Relaxed structures from a DFT study of an O vacancy in amorphous InGaZnO4

They can include metastable forms and reference structures, such as a clean host or a free molecule. Learned potentials proposed many of the starting structures, and made any amorphous part.

A periodic cell (Ga24In24O95Zn24, charge +2), relaxed in r2SCAN:
167
Lattice="12.747 0 0 0 12.747 0 0 0 12.747" pbc="T T T"
O 6.841 2.905 0.047
O 2.579 4.385 0.002
In 8.734 1.813 0.069
O 9.965 3.461 0.199
O 3.8 7.031 0.185
In 7.046 10.141 0.183
O 6.787 5.735 0.311
O 8.239 12.315 0.282
O 10.393 7.043 0.387
Zn 5.105 2.045 0.46
Ga 9.976 11.492 0.512
O 5.998 8.36 0.588
O 11.297 0.011 0.671
O 9.1 9.715 0.684
In 3.38 11.63 0.671
In 0.203 3.253 0.79
O 1 6.805 1.103
O 1.527 12.574 1.155
Zn 3.909 8.706 1.307
O 3.962 0.834 1.478
O 12.507 10.219 1.459
Zn 3.38 4.069 1.735
Zn 6.975 7.111 1.694
Zn 6.749 4.245 1.757
Zn 10.136 4.032 2.009
O 5.084 3.285 2.1
O 8.254 1.754 2.155
O 1.793 2.973 2.199
Ga 10.307 7.019 2.21
Zn 12.454 12.153 2.171
O 11.613 2.762 2.342
Ga 2.176 1.14 2.352
O 7.039 10.387 2.387
O 3.884 10.454 2.423
In 7.79 12.531 2.474
O 11.269 5.543 2.628
O 9.64 11.483 2.577
O 8.507 7.381 2.777
O 8.352 4.471 2.862
In 8.92 9.496 2.948
O 3.437 7.827 3.002
In 1.51 6.877 3.105
O 10.829 8.532 3.143
Zn 5.051 1.622 3.196
O 6.173 6.082 3.211
Ga 12.353 9.543 3.158
Ga 5.467 10.661 3.338
O 0.563 0.841 3.421
O 3.014 5.209 3.369
O 5.901 12.479 3.564
Ga 4.451 6.444 3.695
O 3.209 1.53 3.96
O 1.092 8.819 3.98
O 11.999 11.15 3.982
Ga 11.94 2.17 4.052
In 8.383 2.639 4.093
Ga 7.968 5.902 4.178
Zn 2.962 9.644 4.164
In 2.297 3.476 4.493
O 8.366 0.339 4.586
In 10.15 11.927 4.616
In 11.45 5.209 4.685
O 5.128 9.555 4.74
O 6.391 2.083 4.751
O 10.273 3.32 4.771
O 0.527 6.287 4.864
O 9.685 6.328 4.95
Zn 0.438 12.375 4.933
O 0.273 3.438 5.015
O 2.345 11.502 5.015
O 8.842 9.948 5.109
O 11.306 0.84 5.194
Ga 6.579 0.274 5.327
Ga 3.183 0.358 5.395
O 7.578 4.512 5.481
O 4.466 6.905 5.463
O 3.92 3.64 5.796
Zn 5.83 3.606 5.811
O 7.375 7.209 5.83
Ga 5.753 8.208 5.851
O 4.819 12.725 6.04
In 9.566 8.043 6.099
O 11.525 8.934 6.133
In 0.569 7.909 6.159
O 2.178 1.34 6.588
Zn 9.659 3.819 6.642
Zn 3.743 5.53 6.575
O 2.255 9.067 6.631
Ga 8.385 10.853 6.748
Zn 1.828 10.89 6.839
O 10.064 11.674 6.834
O 0.15 12.01 6.845
O 11.444 4.904 6.873
O 7.073 12.08 6.917
Ga 0.204 3.802 7.019
O 1.916 4.526 7.057
Ga 7.313 5.67 7.08
Zn 11.671 10.524 7.16
In 10.85 0.841 7.338
O 5.624 4.925 7.359
O 9.27 2.108 7.55
O 5.571 8.885 7.545
O 12.518 2.108 7.642
In 3.171 2.844 7.797
O 8.444 9.453 7.895
Ga 1.051 0.607 7.97
O 8.66 4.768 8.039
O 10.171 7.212 8.005
In 5.229 12.326 8.028
O 3.47 6.787 8.213
In 3.626 8.887 8.231
O 0.339 7.155 8.273
O 4.751 1.63 8.362
Ga 11.598 5.942 8.521
O 2.21 11.909 8.46
O 7.019 6.785 8.765
Zn 10.035 8.958 8.948
O 0.138 4.472 9.003
In 1.835 5.692 9.055
O 11.701 9.937 9.069
In 5.122 5.871 9.182
O 4.626 10.698 9.225
O 11.879 0.254 9.271
O 1.786 1.807 9.311
In 6.843 8.887 9.326
In 8.74 2.842 9.431
O 3.459 4.306 9.367
In 8.905 6.292 9.594
Zn 0.342 8.452 9.794
O 2.183 9.34 9.764
In 12.577 2.501 9.912
Ga 5.528 1.911 10
O 6.724 3.251 9.962
O 6.102 0.141 10.065
Ga 2.143 11.169 10.139
O 10.684 3.138 10.178
Ga 11.656 11.434 10.22
O 10.901 6.012 10.283
O 8.844 8.287 10.408
O 5.13 7.907 10.532
O 8.752 1.192 10.811
O 7.028 10.504 10.77
Zn 7.973 12.248 10.846
O 1.927 6.774 10.892
Ga 5.17 11.458 10.853
Zn 2.539 1.318 11.046
O 8.63 4.74 10.967
O 5.312 5.228 11.15
Zn 3.692 4.035 11.245
Zn 3.224 8.363 11.22
O 0.549 11.339 11.168
O 3.261 12.196 11.209
O 4.287 2.17 11.397
O 10.325 10.925 11.399
Ga 10.56 4.469 11.468
Ga 6.949 4.334 11.604
O 12.328 8.436 11.595
O 0.727 1.92 11.865
In 10.216 8.741 11.925
O 12.307 4.713 12.245
Ga 5.489 6.883 12.163
Zn 0.197 0.123 12.412
Zn 12.216 6.631 12.539
Ga 2.197 6.168 12.612
Zn 0.73 9.639 12.694
O 2.688 9.645 12.675
O 5.322 11.295 12.665

A periodic cell (Ga24In24O95Zn24, charge +2), relaxed in HSE06:
167
Lattice="12.747 0 0 0 12.747 0 0 0 12.747" pbc="T T T"
O 6.83 2.917 0.04
In 8.706 1.827 0.069
O 3.799 7.051 0.145
O 9.936 3.463 0.199
In 7.036 10.14 0.181
O 6.773 5.736 0.304
O 8.236 12.323 0.286
O 10.397 7.073 0.407
Zn 5.086 2.051 0.455
Ga 9.963 11.5 0.493
O 6.005 8.36 0.583
O 9.092 9.732 0.673
In 3.389 11.629 0.67
O 11.309 12.723 0.678
In 0.198 3.24 0.784
O 1.017 6.77 1.122
O 1.546 12.579 1.146
Zn 3.91 8.704 1.299
O 3.968 0.823 1.492
O 12.565 10.205 1.497
Zn 6.739 4.243 1.743
Zn 6.971 7.101 1.696
Zn 3.363 4.07 1.752
Zn 10.136 4.037 2.004
O 5.075 3.281 2.091
O 8.239 1.745 2.15
O 1.784 2.965 2.175
Ga 10.294 7.03 2.226
Zn 12.475 12.13 2.168
Ga 2.18 1.145 2.348
O 11.619 2.765 2.334
O 7.044 10.39 2.382
O 3.902 10.455 2.423
In 7.798 12.528 2.475
O 11.241 5.551 2.642
O 9.63 11.481 2.588
O 8.5 7.399 2.777
O 8.335 4.468 2.866
In 8.919 9.505 2.947
O 3.435 7.807 2.987
In 1.514 6.876 3.118
O 10.822 8.548 3.14
Zn 5.048 1.625 3.2
O 6.168 6.092 3.224
Ga 12.354 9.539 3.184
Ga 5.481 10.656 3.344
O 0.569 0.835 3.412
O 3.008 5.202 3.4
O 5.917 12.472 3.566
Ga 4.448 6.444 3.709
O 3.201 1.545 3.968
Ga 11.958 2.171 4.036
O 1.101 8.815 3.988
O 11.991 11.148 3.993
In 8.383 2.639 4.073
Zn 2.957 9.664 4.128
Ga 7.958 5.897 4.182
In 2.308 3.479 4.526
O 8.373 0.346 4.575
In 10.154 11.947 4.606
O 6.406 2.088 4.747
In 11.435 5.208 4.686
O 5.137 9.55 4.739
O 10.26 3.325 4.762
O 0.497 6.307 4.856
O 9.677 6.335 4.94
Zn 0.439 12.376 4.926
O 0.284 3.435 5.006
O 2.357 11.515 5.02
O 8.842 9.926 5.115
O 11.306 0.854 5.179
Ga 6.587 0.281 5.316
Ga 3.191 0.372 5.402
O 7.577 4.521 5.491
O 4.462 6.907 5.47
O 3.928 3.631 5.823
Zn 5.84 3.605 5.826
O 7.371 7.214 5.844
Ga 5.75 8.207 5.862
O 4.828 0.002 6.042
In 9.576 8.039 6.086
O 11.529 8.924 6.142
In 0.564 7.903 6.173
O 2.186 1.337 6.603
Zn 9.645 3.815 6.641
Zn 3.758 5.528 6.594
O 2.221 9.065 6.678
Ga 8.39 10.851 6.738
Zn 1.829 10.9 6.835
O 10.062 11.687 6.805
O 0.147 12.014 6.833
O 11.446 4.896 6.863
O 7.074 12.075 6.896
Ga 0.204 3.797 7.016
O 1.915 4.51 7.051
Ga 7.319 5.681 7.087
Zn 11.661 10.53 7.155
In 10.858 0.842 7.323
O 5.631 4.946 7.373
O 9.294 2.107 7.571
O 12.518 2.104 7.637
O 5.557 8.865 7.561
In 3.166 2.838 7.812
O 8.436 9.485 7.916
Ga 1.043 0.602 7.97
O 8.658 4.771 8.042
O 10.163 7.207 7.989
In 5.251 12.34 8.019
O 3.462 6.788 8.228
In 3.619 8.884 8.236
O 0.334 7.141 8.276
O 4.748 1.628 8.372
Ga 11.595 5.933 8.51
O 2.172 11.902 8.471
O 7.032 6.791 8.777
Zn 10.031 8.947 8.938
O 0.141 4.463 8.992
In 1.83 5.684 9.056
O 11.697 9.934 9.061
In 5.126 5.903 9.177
O 4.613 10.729 9.198
O 11.871 0.243 9.251
O 1.775 1.808 9.309
In 6.856 8.881 9.323
In 8.757 2.832 9.442
O 3.454 4.313 9.356
In 8.913 6.286 9.59
Zn 0.346 8.445 9.801
O 2.196 9.338 9.777
In 12.577 2.498 9.9
Ga 5.538 1.906 9.999
O 6.747 3.228 9.966
O 6.105 0.135 10.06
Ga 2.14 11.166 10.142
O 10.693 3.116 10.197
Ga 11.657 11.426 10.207
O 10.896 5.984 10.261
O 8.866 8.274 10.41
O 5.142 7.91 10.525
O 8.741 1.198 10.828
O 7.017 10.49 10.77
Ga 5.166 11.451 10.836
O 1.911 6.759 10.892
Zn 7.961 12.249 10.853
Zn 2.54 1.316 11.037
O 8.633 4.743 10.963
O 5.336 5.238 11.122
Zn 3.719 4.046 11.231
Zn 3.22 8.354 11.226
O 0.543 11.341 11.16
O 3.258 12.191 11.208
O 4.291 2.171 11.385
O 10.328 10.925 11.391
Ga 10.559 4.457 11.469
Ga 6.956 4.334 11.591
O 12.318 8.439 11.603
O 0.713 1.922 11.857
In 10.212 8.747 11.929
Ga 5.497 6.89 12.151
O 12.286 4.711 12.275
Zn 0.202 0.12 12.414
Ga 2.203 6.162 12.609
Zn 12.212 6.633 12.578
O 5.317 11.289 12.647
O 2.62 4.397 12.743
Zn 0.73 9.642 12.695
O 2.693 9.655 12.681

A periodic cell (Ga24In24O95Zn24, charge +2), relaxed in r2SCAN:
167
Lattice="12.747 0 0 0 12.747 0 0 0 12.747" pbc="T T T"
O 2.303 9.707 0.036
O 10.754 0.479 0.07
O 2.881 4.438 0.067
O 3.824 7.321 0.097
O 6.636 7.952 0.135
In 7.046 9.992 0.145
O 8.203 12.251 0.124
In 9.034 1.669 0.203
O 9.781 3.601 0.264
O 10.514 6.904 0.261
Zn 5.221 1.836 0.425
O 6.851 5.085 0.529
Ga 10.129 11.466 0.507
In 3.289 11.61 0.605
O 9.104 9.661 0.662
In 0.245 3.237 0.791
O 11.92 10.915 0.91
O 1.059 6.677 1.133
O 1.432 12.575 1.149
O 3.944 0.719 1.436
Zn 3.413 8.788 1.401
Zn 7.187 6.675 1.481
Zn 7.061 3.651 1.773
Zn 3.572 3.948 1.79
O 5.229 3.029 2.073
Zn 10.202 4.025 2.079
Ga 10.477 6.958 2.082
O 8.155 1.753 2.183
O 1.863 2.943 2.155
Ga 2.199 1.107 2.331
O 11.625 2.678 2.294
O 6.999 10.309 2.306
Zn 12.651 11.954 2.328
O 3.788 10.469 2.429
In 7.756 12.461 2.396
O 9.633 11.547 2.482
O 11.408 5.503 2.643
O 8.671 7.235 2.612
O 11.072 8.544 2.824
In 9.005 9.392 2.778
O 8.454 4.343 2.99
O 3.434 7.734 2.981
In 1.531 6.809 3.141
Zn 5.099 1.49 3.244
O 6.292 6.207 3.242
Ga 5.432 10.614 3.262
O 0.596 0.811 3.437
O 3.134 5.125 3.374
O 5.93 12.414 3.574
Ga 4.544 6.421 3.666
O 3.243 1.482 3.956
Ga 11.962 2.166 4.041
O 12.036 11.089 4.009
Ga 8.029 5.876 4.111
O 1.186 8.766 4.068
Ga 12.158 9.275 4.075
In 8.46 2.512 4.195
Zn 2.97 9.691 4.291
In 2.357 3.422 4.498
O 8.359 0.301 4.567
In 10.067 11.815 4.593
In 11.468 5.272 4.702
O 5.045 9.558 4.696
O 6.44 2.048 4.845
O 10.355 3.326 4.751
O 9.174 9.805 4.801
O 0.594 6.26 4.927
O 0.325 3.441 4.98
O 9.689 6.383 4.979
Zn 0.412 12.425 4.992
O 11.267 0.805 5.113
O 2.337 11.509 5.062
Ga 6.63 0.222 5.393
Ga 3.209 0.347 5.432
O 4.458 6.886 5.441
O 7.612 4.565 5.521
Zn 5.864 3.598 5.842
Ga 5.695 8.241 5.825
O 3.938 3.613 5.853
O 7.354 7.309 5.859
O 11.759 8.907 5.92
O 4.851 12.657 6.048
In 9.42 8.166 6.091
In 0.817 7.786 6.311
Zn 9.626 3.966 6.513
O 2.214 1.354 6.613
Zn 3.716 5.527 6.562
O 10.15 11.7 6.742
O 2.334 9.109 6.757
O 11.474 4.954 6.853
Zn 1.877 10.929 6.913
O 0.184 12.016 6.857
Ga 0.23 3.829 6.99
Ga 7.286 5.769 7.038
O 1.93 4.543 7.131
Zn 11.711 10.511 7.061
O 7.124 12.286 7.102
In 10.864 0.903 7.279
O 9.301 2.235 7.449
O 5.64 4.953 7.355
O 5.519 8.9 7.51
O 12.526 2.159 7.568
Ga 8.613 11.47 7.758
In 3.194 2.842 7.865
O 10.193 7.331 7.942
O 8.448 9.621 7.859
Ga 1.026 0.657 8.006
O 8.704 4.911 7.987
In 5.219 12.365 8.071
O 3.372 6.774 8.187
O 0.337 7.173 8.328
In 3.66 8.876 8.415
O 4.77 1.628 8.466
Ga 11.577 5.979 8.485
O 2.228 11.995 8.493
O 7.006 6.838 8.745
Zn 9.999 9.037 8.943
O 0.079 4.465 9.019
O 11.65 10.034 8.961
In 5.087 5.913 9.137
O 11.977 0.393 9.188
In 8.746 3.134 9.228
In 1.812 5.651 9.151
In 6.828 8.929 9.195
O 4.639 10.725 9.21
O 1.772 1.892 9.33
O 9.361 12.182 9.293
O 3.509 4.342 9.433
In 8.893 6.385 9.589
Zn 0.22 8.633 9.702
O 2.078 9.435 9.806
In 12.516 2.515 9.942
O 6.801 3.18 9.953
Ga 11.301 11.616 10.034
Ga 5.617 1.817 10.098
O 6.212 0.079 10.186
O 10.872 5.956 10.22
Ga 1.983 11.291 10.163
O 4.893 7.994 10.304
O 10.518 2.927 10.354
O 8.86 8.323 10.373
O 6.967 10.352 10.751
Zn 8.303 11.842 10.848
O 8.626 4.769 10.885
Ga 5.233 11.369 10.853
O 1.839 6.697 11.01
Zn 2.52 1.36 11.073
O 5.502 5.369 11.13
O 0.335 11.476 11.05
O 3.201 12.214 11.227
Zn 3.915 4.062 11.277
Zn 2.888 8.45 11.31
O 4.324 2.162 11.423
O 10.257 10.827 11.377
Ga 10.495 4.463 11.504
O 12.295 8.448 11.523
Ga 7.054 4.184 11.686
O 0.708 1.905 11.883
Ga 5.409 7.088 11.897
In 10.198 8.674 11.93
O 12.292 4.63 12.188
Zn 12.38 6.596 12.349
Zn 12.673 0.152 12.467
O 7.017 2.431 12.515
Zn 0.371 9.953 12.52
O 5.151 10.896 12.616
Ga 2.351 6.156 12.705

A periodic cell (Ga24In24O95Zn24, charge +2), relaxed in HSE06:
167
Lattice="12.747 0 0 0 12.747 0 0 0 12.747" pbc="T T T"
O 10.703 0.491 0.048
O 3.025 4.483 0.087
O 2.222 9.745 0.118
O 8.178 12.226 0.143
In 8.999 1.667 0.22
O 6.551 7.979 0.182
In 7.031 9.998 0.159
O 9.777 3.579 0.25
O 10.559 6.936 0.256
Zn 5.199 1.842 0.433
O 6.906 5.084 0.529
Ga 10.094 11.48 0.498
In 3.268 11.619 0.613
O 9.089 9.652 0.656
In 0.188 3.201 0.781
O 11.882 10.969 0.912
O 1.079 6.637 1.153
O 1.417 12.591 1.152
Zn 3.434 8.793 1.39
O 3.931 0.706 1.461
Zn 7.176 6.687 1.479
Zn 7.031 3.665 1.788
Zn 3.539 3.923 1.842
O 1.828 2.933 2.075
O 5.22 3.011 2.08
Zn 10.188 4.017 2.067
Ga 10.496 6.963 2.072
O 8.145 1.715 2.188
Ga 2.185 1.129 2.327
O 11.602 2.655 2.295
O 7.005 10.304 2.316
Zn 12.651 11.971 2.333
O 3.801 10.459 2.429
In 7.759 12.437 2.413
O 9.625 11.529 2.491
O 8.687 7.236 2.594
O 11.375 5.49 2.65
O 11.095 8.538 2.832
In 9.029 9.383 2.769
O 3.477 7.617 2.872
O 8.445 4.304 3.003
In 1.565 6.799 3.146
Zn 5.092 1.478 3.254
O 6.308 6.168 3.251
Ga 5.443 10.606 3.267
O 0.603 0.823 3.448
O 3.136 5.07 3.455
O 5.938 12.404 3.587
Ga 4.561 6.375 3.679
O 3.23 1.52 3.97
Ga 11.972 2.17 4.039
O 1.24 8.775 4.037
O 12.05 11.083 4.004
Ga 8.039 5.846 4.101
Ga 12.2 9.269 4.065
In 8.484 2.473 4.174
Zn 2.965 9.767 4.271
O 8.368 0.279 4.568
In 2.378 3.423 4.62
In 10.078 11.8 4.588
O 10.355 3.318 4.746
In 11.469 5.274 4.697
O 5.025 9.546 4.685
O 6.476 2.045 4.849
O 9.204 9.785 4.79
O 0.573 6.304 4.907
O 0.334 3.443 4.979
O 9.684 6.373 4.97
Zn 0.414 12.427 4.989
O 11.263 0.801 5.098
O 2.353 11.538 5.081
Ga 6.64 0.226 5.397
Ga 3.221 0.376 5.444
O 4.457 6.881 5.436
O 7.628 4.577 5.539
Ga 5.681 8.243 5.832
O 3.984 3.583 5.928
Zn 5.907 3.585 5.873
O 7.35 7.33 5.858
O 11.809 8.919 5.904
In 9.411 8.149 6.066
O 4.859 12.685 6.062
In 0.831 7.79 6.318
Zn 9.618 3.96 6.499
O 2.227 1.372 6.627
Zn 3.759 5.523 6.597
O 10.145 11.714 6.733
O 11.485 4.955 6.837
O 2.313 9.108 6.833
O 0.19 12.023 6.849
Zn 1.887 10.937 6.924
Ga 0.234 3.833 6.997
Ga 7.314 5.787 7.036
Zn 11.708 10.524 7.041
O 1.944 4.527 7.102
O 7.124 12.291 7.105
In 10.871 0.913 7.252
O 5.669 4.979 7.371
O 9.312 2.229 7.452
O 5.506 8.908 7.509
O 12.528 2.159 7.554
Ga 8.616 11.479 7.754
In 3.207 2.837 7.904
O 10.2 7.342 7.907
O 8.434 9.639 7.862
Ga 1.019 0.664 8.002
O 8.728 4.906 7.989
In 5.234 12.377 8.078
O 3.378 6.77 8.223
O 0.342 7.168 8.32
O 4.777 1.621 8.5
Ga 11.585 5.98 8.461
In 3.675 8.868 8.463
O 2.196 12.003 8.508
O 7.067 6.838 8.71
Zn 9.981 9.032 8.922
O 11.624 10.047 8.94
O 0.101 4.46 8.995
In 5.131 5.938 9.136
O 11.956 0.4 9.165
In 8.76 3.141 9.216
In 1.819 5.647 9.155
In 6.843 8.912 9.177
O 4.612 10.756 9.206
O 1.763 1.9 9.329
O 9.354 12.164 9.299
O 3.518 4.359 9.434
In 8.92 6.378 9.582
Zn 0.179 8.662 9.658
O 2.069 9.441 9.83
In 12.512 2.511 9.923
O 6.836 3.156 9.969
Ga 11.267 11.627 10.012
Ga 5.641 1.805 10.123
O 6.215 0.063 10.2
O 10.888 5.943 10.191
O 5.033 7.981 10.197
Ga 1.961 11.306 10.173
O 10.529 2.935 10.322
O 8.886 8.305 10.373
O 6.956 10.326 10.759
O 8.645 4.773 10.876
Ga 5.237 11.347 10.85
Zn 8.29 11.812 10.851
O 0.304 11.488 11.034
Zn 2.509 1.367 11.078
O 5.542 5.404 11.125
O 1.72 6.634 11.052
O 3.165 12.216 11.248
Zn 3.983 4.076 11.268
O 4.329 2.162 11.42
Zn 2.593 8.457 11.404
O 10.247 10.827 11.376
Ga 10.498 4.442 11.492
O 12.293 8.48 11.499
Ga 7.086 4.19 11.694
Ga 5.388 7.153 11.841
O 0.673 1.902 11.863
In 10.2 8.683 11.93
O 12.271 4.609 12.197
Zn 12.404 6.588 12.298
Zn 12.635 0.156 12.457
O 7.011 2.432 12.518
Zn 0.303 9.999 12.521
O 5.129 10.894 12.612
Ga 2.368 6.132 12.725
O 3.76 7.408 12.701

A periodic cell (Ga24In24O95Zn24, charge +2), relaxed in r2SCAN:
167
Lattice="12.747 0 0 0 12.747 0 0 0 12.747" pbc="T T T"
O 6.903 2.801 0.084
In 6.961 9.984 0.199
In 8.816 1.824 0.32
O 9.813 3.561 0.258
O 6.789 5.628 0.34
O 3.818 6.849 0.309
O 10.411 6.966 0.287
Zn 5.143 1.963 0.507
Ga 10.039 11.557 0.527
O 5.949 8.233 0.628
O 9.017 9.723 0.645
O 11.303 0.165 0.665
In 3.362 11.582 0.678
In 0.294 3.22 0.764
O 0.977 6.642 1.103
O 1.543 12.594 1.119
Zn 3.874 8.626 1.306
O 12.501 10.307 1.362
O 3.999 0.767 1.529
Zn 3.414 4.026 1.746
Zn 6.997 7.023 1.702
Zn 6.758 4.198 1.831
O 5.114 3.221 2.129
Zn 10.182 4.012 2.096
Ga 10.362 6.964 2.107
Zn 12.45 12.227 2.144
O 1.833 2.941 2.219
O 8.149 1.667 2.279
O 11.649 2.728 2.287
Ga 2.226 1.111 2.363
O 3.87 10.405 2.415
O 7.014 10.398 2.36
O 9.632 11.522 2.465
O 11.318 5.519 2.614
In 7.761 12.448 2.61
O 8.57 7.287 2.715
In 8.974 9.437 2.828
O 8.368 4.384 2.92
O 10.919 8.498 2.939
O 3.457 7.779 3.025
Ga 12.395 9.564 3.039
In 1.534 6.844 3.08
O 6.213 6.028 3.242
Zn 5.102 1.584 3.268
Ga 5.441 10.648 3.343
O 0.61 0.834 3.422
O 3.052 5.159 3.384
Ga 4.479 6.397 3.711
O 5.89 12.445 3.67
O 1.1 8.812 3.896
O 11.986 11.139 3.906
O 3.253 1.515 3.997
Ga 11.968 2.149 4.016
In 8.411 2.559 4.188
Ga 8.029 5.874 4.176
Zn 2.956 9.62 4.16
In 2.335 3.442 4.527
O 8.368 0.263 4.658
O 10.316 3.333 4.7
In 11.494 5.252 4.665
O 5.094 9.534 4.732
In 10.095 11.74 4.665
O 6.429 2.048 4.876
O 0.58 6.284 4.861
O 8.996 9.859 4.855
Zn 0.423 12.334 4.894
O 0.292 3.437 4.99
O 9.707 6.341 4.988
O 2.361 11.498 4.985
O 11.266 0.794 5.091
Ga 3.223 0.329 5.42
Ga 6.63 0.229 5.474
O 7.627 4.534 5.541
O 4.513 6.856 5.478
O 7.385 7.256 5.846
Ga 5.75 8.22 5.842
O 3.955 3.628 5.858
Zn 5.872 3.603 5.892
In 9.536 8.179 6.033
In 0.572 7.923 6.121
O 11.558 8.964 6.108
O 4.843 12.623 6.094
Zn 9.628 3.983 6.499
O 2.234 1.321 6.62
Zn 3.739 5.521 6.602
O 2.255 9.072 6.58
O 11.459 4.942 6.836
Zn 1.863 10.907 6.811
O 10.143 11.722 6.819
O 0.195 12.019 6.817
Ga 0.212 3.821 6.995
O 1.921 4.522 7.077
Ga 7.298 5.768 7.095
Zn 11.719 10.536 7.149
In 10.909 0.909 7.223
O 7.122 12.324 7.202
O 9.345 2.231 7.433
O 5.667 4.928 7.431
O 5.504 8.833 7.547
O 12.556 2.132 7.594
In 3.189 2.824 7.845
Ga 8.609 11.462 7.825
O 8.381 9.632 7.945
Ga 1.065 0.593 7.998
O 8.703 4.886 8.021
O 10.135 7.288 7.972
In 5.18 12.308 8.101
O 3.418 6.777 8.21
In 3.568 8.875 8.216
O 0.324 7.165 8.264
O 2.279 11.898 8.447
O 4.771 1.599 8.472
Ga 11.562 5.992 8.457
O 7.013 6.832 8.794
Zn 9.974 9.018 8.925
O 0.081 4.441 8.994
In 1.791 5.669 9.07
O 11.644 9.994 9.052
O 12.03 0.329 9.224
In 8.803 3.106 9.216
In 5.082 5.923 9.217
O 1.81 1.815 9.315
In 6.785 8.92 9.278
O 4.687 10.64 9.263
O 3.453 4.315 9.384
O 9.387 12.059 9.415
In 8.909 6.401 9.629
Zn 0.257 8.557 9.712
O 2.149 9.334 9.746
In 12.553 2.484 9.905
Ga 5.601 1.8 10.088
O 6.961 2.972 10.11
Ga 2.085 11.176 10.133
Ga 11.326 11.572 10.072
O 6.234 0.064 10.2
O 10.882 5.907 10.21
O 10.55 2.871 10.362
O 8.888 8.339 10.445
O 5.045 7.78 10.581
O 6.931 10.343 10.845
Zn 8.087 12.019 10.793
O 8.629 4.769 10.914
O 1.966 6.687 10.927
Ga 5.188 11.406 10.909
Zn 2.553 1.289 11.048
O 5.398 5.094 11.119
O 0.493 11.336 11.101
Zn 3.722 3.969 11.239
Zn 3.161 8.313 11.206
O 3.275 12.151 11.204
O 4.335 2.112 11.436
Ga 10.516 4.42 11.467
O 12.359 8.371 11.545
O 10.54 10.852 11.593
Ga 7.026 4.248 11.661
O 0.741 1.899 11.833
In 10.268 8.755 11.959
O 12.261 4.625 12.206
Ga 5.453 6.748 12.194
Zn 0.183 0.078 12.348
Zn 12.259 6.572 12.43
Zn 0.676 9.742 12.548
Ga 2.216 6.064 12.635
O 2.578 4.265 12.742
O 2.677 9.569 12.672
O 5.334 11.28 12.73
O 8.449 12.55 12.699
